Relaxed structures from a DFT study of interstitial F next to interstitial O in Si (Fd-3m)

They can include metastable forms, forms that only their symmetry keeps from distorting, and reference structures, such as a clean host or a free molecule. Many lattices were held, and may come from another functional. Learned potentials proposed many of the starting structures, and made any amorphous part.

A supercell with the defect (1 F, 1 O and 64 Si atoms, charge +1), relaxed in r2SCAN:
66
Lattice="10.8884 0 0 0 0 10.8885 0 -10.8885 0" pbc="T T T"
Si 0.67 -10.189 0.663
Si 3.372 -7.475 0.658
Si 8.846 -7.496 0.676
Si 0.688 -4.761 0.685
Si 6.119 -4.775 0.687
Si 8.849 -2.034 0.688
Si 6.279 -10.167 0.857
Si 3.367 -2.198 0.852
Si 4.738 -8.842 2.043
Si 10.209 -8.848 2.049
Si 7.49 -6.136 2.028
Si 10.219 -3.398 2.033
Si 2.039 -0.665 2.046
Si 2.041 -6.127 2.053
Si 4.789 -3.493 2.144
Si 7.572 -0.712 2.151
Si 3.407 -10.218 3.414
Si 0.682 -7.494 3.409
Si 6.11 -7.493 3.379
Si 8.863 -4.781 3.38
Si 6.143 -2.072 3.443
Si 0.687 -2.028 3.384
Si 8.891 -10.196 3.464
Si 3.387 -4.808 3.46
Si 2.049 -8.852 4.767
Si 7.467 -8.838 4.758
Si 4.761 -6.177 4.757
Si 10.212 -6.126 4.76
Si 2.038 -3.381 4.759
Si 7.524 -3.436 4.762
Si 4.775 -0.689 4.763
Si 10.268 -0.677 4.762
Si 0.695 -10.202 6.146
Si 6.139 -10.233 6.12
Si 3.401 -7.499 6.133
Si 8.831 -7.484 6.11
Si 0.684 -4.753 6.112
Si 6.153 -4.847 6.067
Si 3.425 -2.051 6.124
Si 8.931 -2.071 6.069
Si 4.784 -3.508 7.379
Si 7.603 -0.697 7.376
Si 4.791 -8.845 7.477
Si 10.182 -8.834 7.467
Si 2.043 -6.103 7.466
Si 7.487 -6.142 7.497
Si 10.225 -3.41 7.497
Si 2.036 -0.72 7.496
Si 6.25 -2.16 8.572
Si 3.061 -9.873 8.655
Si 8.856 -10.226 8.83
Si 0.52 -7.324 8.784
Si 3.422 -4.77 8.832
Si 6.118 -7.494 8.87
Si 8.785 -4.708 8.852
Si 0.677 -2.049 8.883
O 5.149 -1.063 9.168
Si 7.499 -8.868 10.195
Si 1.805 -8.617 10.177
Si 4.758 -6.124 10.21
Si 10.125 -6.034 10.224
Si 2.067 -3.418 10.204
Si 7.434 -3.351 10.219
Si 10.203 -0.674 10.214
F 3.676 -10.447 10.271
Si 4.832 -0.75 10.721

A supercell with the defect (1 F, 1 O and 64 Si atoms, charge +1), relaxed in HSE06:
66
Lattice="10.8884 0 0 0 0 10.8885 0 -10.8885 0" pbc="T T T"
Si 0.669 -10.19 0.663
Si 3.371 -7.475 0.659
Si 8.845 -7.496 0.675
Si 0.687 -4.761 0.685
Si 6.118 -4.776 0.687
Si 8.849 -2.037 0.687
Si 6.279 -10.163 0.864
Si 3.363 -2.194 0.853
Si 4.737 -8.839 2.047
Si 10.209 -8.848 2.048
Si 7.489 -6.136 2.028
Si 10.219 -3.398 2.033
Si 2.036 -0.664 2.048
Si 2.04 -6.126 2.052
Si 4.788 -3.49 2.141
Si 7.573 -0.714 2.15
Si 3.405 -10.218 3.416
Si 0.68 -7.493 3.409
Si 6.11 -7.492 3.382
Si 8.862 -4.781 3.38
Si 6.142 -2.072 3.442
Si 0.686 -2.029 3.385
Si 8.89 -10.197 3.463
Si 3.386 -4.807 3.458
Si 2.047 -8.851 4.767
Si 7.467 -8.839 4.758
Si 4.76 -6.173 4.756
Si 10.211 -6.126 4.76
Si 2.037 -3.382 4.758
Si 7.523 -3.436 4.761
Si 4.775 -0.689 4.763
Si 10.267 -0.677 4.762
Si 0.693 -10.202 6.146
Si 6.138 -10.233 6.12
Si 3.399 -7.495 6.13
Si 8.831 -7.486 6.111
Si 0.683 -4.754 6.112
Si 6.152 -4.846 6.068
Si 3.425 -2.052 6.123
Si 8.93 -2.071 6.068
Si 4.784 -3.507 7.38
Si 7.602 -0.698 7.376
Si 4.791 -8.838 7.47
Si 10.182 -8.835 7.469
Si 2.042 -6.103 7.467
Si 7.487 -6.143 7.496
Si 10.225 -3.411 7.495
Si 2.033 -0.721 7.492
Si 3.059 -9.868 8.648
Si 6.255 -2.164 8.575
Si 8.855 -10.227 8.831
Si 0.521 -7.327 8.785
Si 3.42 -4.771 8.833
Si 8.788 -4.713 8.849
Si 6.117 -7.493 8.87
Si 0.675 -2.05 8.882
O 5.168 -1.068 9.184
Si 7.498 -8.868 10.196
Si 1.807 -8.62 10.178
Si 4.757 -6.124 10.21
Si 10.126 -6.037 10.224
Si 2.065 -3.418 10.204
Si 7.44 -3.359 10.218
Si 10.203 -0.674 10.213
F 3.688 -10.438 10.258
Si 4.831 -0.743 10.725

A supercell with the defect (1 F, 1 O and 64 Si atoms, charge +1), relaxed in PBEsol:
66
Lattice="10.8884 0 0 0 0 10.8885 0 -10.8885 0" pbc="T T T"
Si 0.677 -10.192 0.663
Si 3.369 -7.48 0.657
Si 8.851 -7.501 0.675
Si 0.691 -4.766 0.688
Si 6.118 -4.779 0.691
Si 8.849 -2.034 0.693
Si 3.371 -2.21 0.844
Si 6.298 -10.169 0.857
Si 10.213 -8.853 2.049
Si 4.738 -8.85 2.034
Si 7.495 -6.139 2.026
Si 10.221 -3.4 2.032
Si 2.048 -0.667 2.038
Si 2.042 -6.133 2.057
Si 4.788 -3.501 2.148
Si 7.581 -0.716 2.164
Si 3.411 -10.222 3.413
Si 0.681 -7.498 3.413
Si 6.107 -7.494 3.37
Si 8.865 -4.782 3.379
Si 6.139 -2.074 3.443
Si 0.689 -2.025 3.376
Si 8.895 -10.19 3.475
Si 3.38 -4.81 3.467
Si 2.05 -8.857 4.767
Si 7.463 -8.831 4.757
Si 4.758 -6.182 4.755
Si 10.212 -6.127 4.762
Si 2.031 -3.377 4.758
Si 7.523 -3.438 4.761
Si 4.776 -0.69 4.765
Si 10.277 -0.674 4.765
Si 6.144 -10.235 6.117
Si 3.405 -7.509 6.135
Si 8.83 -7.482 6.112
Si 6.156 -4.854 6.063
Si 0.684 -4.756 6.114
Si 3.425 -2.054 6.123
Si 8.938 -2.078 6.064
Si 0.707 -10.206 6.158
Si 4.781 -3.516 7.375
Si 7.615 -0.695 7.371
Si 4.797 -8.851 7.476
Si 10.184 -8.835 7.465
Si 2.049 -6.108 7.463
Si 7.487 -6.14 7.504
Si 10.222 -3.417 7.501
Si 2.042 -0.734 7.508
Si 6.238 -2.145 8.56
Si 3.061 -9.873 8.655
Si 8.859 -10.224 8.83
Si 0.508 -7.311 8.775
Si 3.419 -4.773 8.832
Si 6.114 -7.491 8.871
Si 8.765 -4.691 8.86
Si 0.667 -2.053 8.887
O 5.118 -1.022 9.118
Si 7.502 -8.864 10.19
Si 1.794 -8.61 10.176
Si 4.754 -6.124 10.213
Si 10.115 -6.023 10.228
Si 2.062 -3.424 10.201
Si 7.408 -3.327 10.23
Si 10.201 -0.672 10.218
F 3.686 -10.415 10.308
Si 4.85 -0.763 10.71

A supercell with the defect (1 F, 1 O and 64 Si atoms, charge +1), relaxed in RPBE:
66
Lattice="10.8884 0 0 0 0 10.8885 0 -10.8885 0" pbc="T T T"
Si 0.67 -10.189 0.664
Si 3.369 -7.476 0.659
Si 8.848 -7.499 0.674
Si 0.69 -4.763 0.686
Si 6.116 -4.778 0.69
Si 8.85 -2.034 0.691
Si 6.296 -10.167 0.861
Si 3.366 -2.208 0.851
Si 4.739 -8.845 2.038
Si 10.209 -8.849 2.05
Si 7.492 -6.138 2.026
Si 10.221 -3.4 2.033
Si 2.041 -0.665 2.042
Si 2.041 -6.129 2.055
Si 4.788 -3.499 2.148
Si 7.58 -0.715 2.161
Si 3.409 -10.22 3.412
Si 0.681 -7.495 3.411
Si 6.11 -7.494 3.373
Si 8.865 -4.782 3.379
Si 6.142 -2.073 3.443
Si 0.689 -2.028 3.38
Si 8.894 -10.191 3.472
Si 3.382 -4.81 3.465
Si 2.05 -8.854 4.765
Si 7.465 -8.834 4.758
Si 4.76 -6.181 4.754
Si 10.212 -6.127 4.762
Si 2.034 -3.38 4.759
Si 7.524 -3.438 4.761
Si 4.776 -0.69 4.763
Si 10.274 -0.675 4.764
Si 6.143 -10.234 6.117
Si 3.403 -7.503 6.132
Si 8.83 -7.483 6.112
Si 6.157 -4.854 6.063
Si 0.683 -4.754 6.113
Si 3.427 -2.054 6.122
Si 8.937 -2.076 6.064
Si 0.703 -10.204 6.152
Si 4.783 -3.517 7.375
Si 7.613 -0.696 7.371
Si 4.795 -8.846 7.473
Si 10.184 -8.836 7.465
Si 2.046 -6.105 7.463
Si 7.487 -6.142 7.502
Si 10.223 -3.415 7.501
Si 2.038 -0.73 7.499
Si 3.049 -9.863 8.643
Si 6.251 -2.159 8.563
Si 8.858 -10.225 8.829
Si 0.511 -7.313 8.777
Si 3.421 -4.773 8.831
Si 6.115 -7.493 8.87
Si 8.773 -4.699 8.857
Si 0.672 -2.052 8.886
O 5.129 -1.038 9.132
Si 7.501 -8.866 10.191
Si 1.793 -8.609 10.179
Si 4.755 -6.125 10.212
Si 10.118 -6.027 10.228
Si 2.065 -3.422 10.202
Si 7.42 -3.34 10.229
Si 10.202 -0.673 10.216
F 3.677 -10.417 10.311
Si 4.85 -0.764 10.721
